Relaxed surfaces of Nb2S (P4/nmm)

Miller indices refer to the conventional cell with roughly a = 3.3 Å, c = 9.4 Å. A slab's termination, or an adsorbate's site, needn't be the most stable one. Unless it was free, the lattice is the bulk crystal's, which may come from another functional.

A (001) slab (8 Nb and 4 S atoms), relaxed in r2SCAN:
12
Lattice="3.3432 0 0 0 3.3432 0 0 0 31.1156" pbc="T T F"
S 0.836 0.836 7.393
Nb 2.507 2.507 8.362
Nb 0.836 0.836 10.068
Nb 2.507 2.507 11.596
Nb 0.836 0.836 13.331
S 2.507 2.507 14.26
S 0.836 0.836 16.855
Nb 2.507 2.507 17.785
Nb 0.836 0.836 19.52
Nb 2.507 2.507 21.048
Nb 0.836 0.836 22.754
S 2.507 2.507 23.722
